Relaxed structures: P21/c As2Se3(010) on Fdd2 Au2O3(110)

2 cells of As2Se3(010) on 3 of Au2O3(110), with [100] along [1-10]; the film is strained by −3.3% and −4.9% in the plane and +2.8% along its normal. The learned potential PET-MAD placed the film on the substrate, for up to three pairs of terminations. DFT then relaxed up to 6 Å on each side of the interface, with the rest of the substrate held and the rest of the film rigid, and the same atoms of each slab alone.

The interface (40 As, 72 Au, 108 O and 60 Se atoms), relaxed in r2SCAN+rVV10:
280
Lattice="0 8.315 0 -11.5404 0 0 0 0 64" pbc="T T F"
O -11.374 3.611 7.396
O -7.527 3.611 7.396
O -3.68 3.611 7.396
Au -11.225 5.36 8.296
Au -7.378 5.36 8.296
Au -3.531 5.36 8.296
O -8.181 1.013 8.538
O -4.335 1.013 8.538
O -0.488 1.013 8.538
Au -8.787 2.865 8.716
Au -4.94 2.865 8.716
Au -1.093 2.865 8.716
O -9.304 5.011 8.76
O -5.458 5.011 8.76
O -1.611 5.011 8.76
O -11.06 6.811 9.781
O -7.213 6.811 9.781
O -3.366 6.811 9.781
Au -10.681 0.483 9.903
Au -6.835 0.483 9.903
Au -2.988 0.483 9.903
O -10.16 2.389 10.163
O -6.313 2.389 10.163
O -2.467 2.389 10.163
Au -9.65 5.619 10.718
Au -5.803 5.619 10.718
Au -1.956 5.619 10.718
O -9.383 0.024 11.347
O -5.536 0.024 11.347
O -1.689 0.024 11.347
O -8.407 4.237 11.358
O -4.56 4.237 11.358
O -0.713 4.237 11.358
Au -9.642 2.879 12.073
Au -5.795 2.879 12.073
Au -1.949 2.879 12.073
O -10.103 6.025 12.62
O -6.257 6.025 12.62
O -2.41 6.025 12.62
Au -10.6 7.958 12.834
Au -6.753 7.958 12.834
Au -2.907 7.958 12.834
O -11.059 1.623 12.893
O -7.212 1.623 12.893
O -3.365 1.623 12.893
O -9.135 3.504 13.938
O -5.288 3.504 13.938
O -1.442 3.504 13.938
Au -8.677 5.484 13.998
Au -4.83 5.484 13.998
Au -0.983 5.484 13.998
O -8.173 7.418 14.235
O -4.327 7.418 14.235
O -0.48 7.418 14.235
Au -7.715 2.235 14.743
Au -3.868 2.235 14.743
Au -0.022 2.235 14.743
O -10.318 0.893 15.454
O -6.472 0.893 15.454
O -2.625 0.893 15.454
O -11.28 5.05 15.454
O -7.433 5.05 15.454
O -3.586 5.05 15.454
Au -7.715 7.865 16.165
Au -3.868 7.865 16.165
Au -0.022 7.865 16.165
O -8.173 2.683 16.673
O -4.327 2.683 16.673
O -0.48 2.683 16.673
Au -8.677 4.617 16.91
Au -4.83 4.617 16.91
Au -0.983 4.617 16.91
O -9.135 6.597 16.97
O -5.288 6.597 16.97
O -1.442 6.597 16.97
O -11.059 0.162 18.015
O -7.212 0.162 18.015
O -3.365 0.162 18.015
Au -10.6 2.143 18.075
Au -6.753 2.143 18.075
Au -2.907 2.143 18.075
O -10.097 4.077 18.312
O -6.25 4.077 18.312
O -2.403 4.077 18.312
Au -9.639 7.209 18.82
Au -5.792 7.209 18.82
Au -1.945 7.209 18.82
O -9.357 1.709 19.531
O -5.51 1.709 19.531
O -1.663 1.709 19.531
O -8.395 5.867 19.531
O -4.548 5.867 19.531
O -0.701 5.867 19.531
Au -9.639 4.524 20.242
Au -5.792 4.524 20.242
Au -1.945 4.524 20.242
O -10.097 7.656 20.75
O -6.25 7.656 20.75
O -2.403 7.656 20.75
Au -10.6 1.275 20.987
Au -6.753 1.275 20.987
Au -2.907 1.275 20.987
O -11.059 3.256 21.046
O -7.212 3.256 21.046
O -3.365 3.256 21.046
O -9.135 5.136 22.091
O -5.288 5.136 22.091
O -1.442 5.136 22.091
Au -8.677 7.116 22.151
Au -4.83 7.116 22.151
Au -0.983 7.116 22.151
O -8.173 0.735 22.388
O -4.327 0.735 22.388
O -0.48 0.735 22.388
Au -7.715 3.868 22.896
Au -3.868 3.868 22.896
Au -0.022 3.868 22.896
O -10.318 2.525 23.607
O -6.472 2.525 23.607
O -2.625 2.525 23.607
O -11.28 6.683 23.607
O -7.433 6.683 23.607
O -3.586 6.683 23.607
Au -7.715 1.183 24.318
Au -3.868 1.183 24.318
Au -0.022 1.183 24.318
O -8.173 4.315 24.826
O -4.327 4.315 24.826
O -0.48 4.315 24.826
Au -8.677 6.249 25.063
Au -4.83 6.249 25.063
Au -0.983 6.249 25.063
O -9.135 8.229 25.123
O -5.288 8.229 25.123
O -1.442 8.229 25.123
O -11.069 1.8 26.163
O -7.234 1.799 26.15
O -3.336 1.794 26.158
Au -6.738 3.774 26.202
Au -2.9 3.778 26.213
Au -10.619 3.773 26.252
O -10.102 5.69 26.477
O -6.237 5.71 26.465
O -2.396 5.708 26.475
Au -9.675 0.53 26.969
Au -5.845 0.519 26.958
Au -1.917 0.526 26.971
O -5.475 3.311 27.619
O -1.613 3.364 27.628
O -8.469 7.479 27.68
O -0.707 7.492 27.706
O -4.554 7.552 27.706
O -9.439 3.358 27.753
Au -5.7 6.108 28.374
Au -1.945 6.141 28.402
Au -9.696 6.15 28.407
O -6.411 0.958 28.797
O -10.184 0.976 28.891
O -2.304 1.013 28.891
Au -6.778 2.871 29.034
Au -2.769 2.936 29.128
O -7.137 4.834 29.122
Au -10.675 2.885 29.215
O -3.255 4.845 29.294
O -11.056 4.863 29.377
O -5.078 6.693 30.212
O -9.207 6.842 30.219
Au -4.569 0.31 30.345
Au -8.663 0.521 30.295
O -1.53 6.751 30.259
Au -0.983 0.428 30.441
O -8.113 2.429 30.448
O -4.083 2.292 30.588
O -0.377 2.297 30.692
Au -7.711 5.706 30.964
Au -11.508 5.81 31.163
Au -3.917 5.444 31.258
O -6.333 4.567 31.929
Se -7.007 7.985 31.917
O -10.041 4.726 32.035
O -3.033 3.981 32.325
As -3.857 2.465 32.351
Se -6.532 2.923 32.478
Se -0.741 7.572 32.726
Se -0.251 3.098 33.322
As -4.988 6.375 33.342
Se -9.256 5.178 33.566
Se -9.391 1.282 33.739
As -7.589 8.078 34.33
As -1.856 1.676 34.458
As -2.013 5.168 34.531
As -10.709 7.812 34.694
As -7.155 3.231 34.843
Se -3.4 7.121 35.001
Se -5.838 1.165 35.212
As -10.508 3.793 35.246
Se -5.809 5.109 35.289
Se -3.197 3.291 35.612
Se -0.565 0.744 36.252
Se -0.44 5.431 36.324
Se -8.74 1.319 37.895
Se -8.74 5.476 37.895
Se -3.615 1.347 38.237
Se -3.615 5.505 38.237
As -10.406 2.834 38.8
As -10.406 6.991 38.8
Se -6.133 3.482 39.022
Se -6.133 7.64 39.022
As -1.987 2.897 39.073
As -1.987 7.054 39.073
As -7.762 0.81 40.037
As -7.762 4.968 40.037
Se -0.36 1.411 40.094
Se -0.36 5.568 40.094
As -4.634 0.749 40.312
As -4.634 4.907 40.312
Se -9.387 3.422 40.878
Se -9.387 7.58 40.878
Se -2.964 3.395 41.218
Se -2.964 7.553 41.218
Se -6.498 3.221 43.018
Se -6.498 7.379 43.018
Se -0.075 3.184 43.357
Se -0.075 7.341 43.357
As -4.832 1.703 43.919
As -4.832 5.86 43.919
Se -9.103 1.044 44.142
Se -9.103 5.202 44.142
As -1.708 1.638 44.194
As -1.708 5.796 44.194
Se -3.332 3.13 45.209
As -7.478 3.716 45.164
Se -3.332 7.287 45.209
As -7.478 7.874 45.164
As -10.6 3.776 45.435
As -10.6 7.933 45.435
Se -5.845 1.105 45.997
Se -5.845 5.263 45.997
Se -0.729 1.134 46.335
Se -0.729 5.291 46.335
Se -8.74 1.319 48.154
Se -8.74 5.476 48.154
Se -3.615 1.347 48.495
Se -3.615 5.505 48.495
As -10.406 2.834 49.058
As -10.406 6.991 49.058
As -1.987 2.897 49.331
Se -6.133 3.482 49.28
As -1.987 7.054 49.331
Se -6.133 7.64 49.28
As -7.762 0.81 50.295
As -7.762 4.968 50.295
Se -0.36 1.411 50.352
Se -0.36 5.568 50.352
As -4.634 0.749 50.571
As -4.634 4.907 50.571
Se -9.387 3.422 51.136
Se -9.387 7.58 51.136
Se -2.964 3.395 51.477
Se -2.964 7.553 51.477
Se -6.46 2.943 53.352
Se -6.46 7.101 53.352
Se -0.006 2.923 53.609
Se -0.006 7.081 53.609
As -4.785 1.429 54.254
As -4.785 5.587 54.254
As -1.654 1.375 54.447
As -1.654 5.532 54.447
Se -9.036 0.799 54.472
Se -9.036 4.956 54.472
Se -3.268 2.878 55.468
As -7.42 3.469 55.486
Se -3.268 7.035 55.468
As -7.42 7.626 55.486
As -10.569 3.503 55.701
As -10.569 7.661 55.701
Se -5.773 0.856 56.347
Se -5.773 5.014 56.347
Se -0.693 0.876 56.574
Se -0.693 5.033 56.574

The strained slab of P21/c As2Se3(010) alone (40 As and 60 Se atoms), relaxed in r2SCAN+rVV10:
100
Lattice="0 8.315 0 -11.5404 0 0 0 0 38.4" pbc="T T F"
Se -6.678 2.916 7.33
Se -6.678 7.073 7.331
Se -0.184 2.894 7.541
Se -0.184 7.052 7.541
As -4.996 1.413 8.185
As -4.995 5.57 8.185
Se -9.22 0.757 8.399
As -1.853 1.37 8.401
Se -9.22 4.915 8.399
As -1.854 5.527 8.401
Se -3.46 2.843 9.446
Se -3.46 7.001 9.446
As -7.623 3.43 9.464
As -7.623 7.588 9.465
As -10.743 3.49 9.625
As -10.743 7.648 9.625
Se -5.965 0.821 10.275
Se -5.965 4.977 10.275
Se -0.894 0.832 10.525
Se -0.894 4.989 10.525
Se -8.931 1.333 12.408
Se -8.931 5.49 12.408
Se -3.805 1.361 12.75
Se -3.805 5.519 12.75
As -10.597 2.848 13.313
As -10.597 7.005 13.313
Se -6.324 3.496 13.534
Se -6.324 7.654 13.534
As -2.178 2.911 13.586
As -2.178 7.069 13.586
As -7.952 0.824 14.55
Se -0.551 1.425 14.607
As -7.952 4.982 14.55
Se -0.551 5.582 14.607
As -4.825 0.763 14.825
As -4.825 4.921 14.825
Se -9.577 3.436 15.391
Se -9.577 7.594 15.391
Se -3.155 3.409 15.731
Se -3.155 7.567 15.731
Se -6.689 3.235 17.531
Se -6.689 7.393 17.531
Se -0.266 3.198 17.87
Se -0.266 7.355 17.87
As -5.023 1.717 18.432
As -5.023 5.874 18.432
Se -9.294 1.058 18.654
As -1.899 1.652 18.707
Se -9.294 5.216 18.654
As -1.899 5.81 18.707
Se -3.523 3.144 19.721
As -7.668 3.73 19.677
Se -3.523 7.302 19.721
As -7.668 7.888 19.677
As -10.791 3.79 19.948
As -10.791 7.948 19.948
Se -6.036 1.119 20.509
Se -6.036 5.277 20.509
Se -0.919 1.148 20.848
Se -0.919 5.305 20.848
Se -8.931 1.333 22.667
Se -8.931 5.49 22.667
Se -3.805 1.361 23.008
Se -3.805 5.519 23.008
As -10.597 2.848 23.571
As -10.597 7.005 23.571
As -2.178 2.911 23.845
Se -6.324 3.496 23.793
As -2.178 7.069 23.845
Se -6.324 7.654 23.793
As -7.952 0.824 24.808
As -7.952 4.982 24.808
Se -0.551 1.425 24.865
Se -0.551 5.582 24.865
As -4.825 0.763 25.084
As -4.825 4.921 25.084
Se -9.577 3.436 25.649
Se -9.577 7.594 25.649
Se -3.155 3.409 25.99
Se -3.155 7.567 25.99
Se -6.65 2.958 27.865
Se -6.65 7.115 27.865
Se -0.197 2.938 28.122
Se -0.197 7.095 28.122
As -4.975 1.443 28.767
As -4.975 5.601 28.767
Se -9.226 0.813 28.985
As -1.844 1.389 28.96
Se -9.226 4.971 28.985
As -1.844 5.546 28.96
Se -3.459 2.892 29.981
As -7.611 3.483 29.999
Se -3.459 7.049 29.981
As -7.611 7.64 29.999
As -10.76 3.517 30.214
As -10.76 7.675 30.214
Se -5.963 0.87 30.86
Se -5.963 5.028 30.86
Se -0.883 0.89 31.087
Se -0.883 5.047 31.087
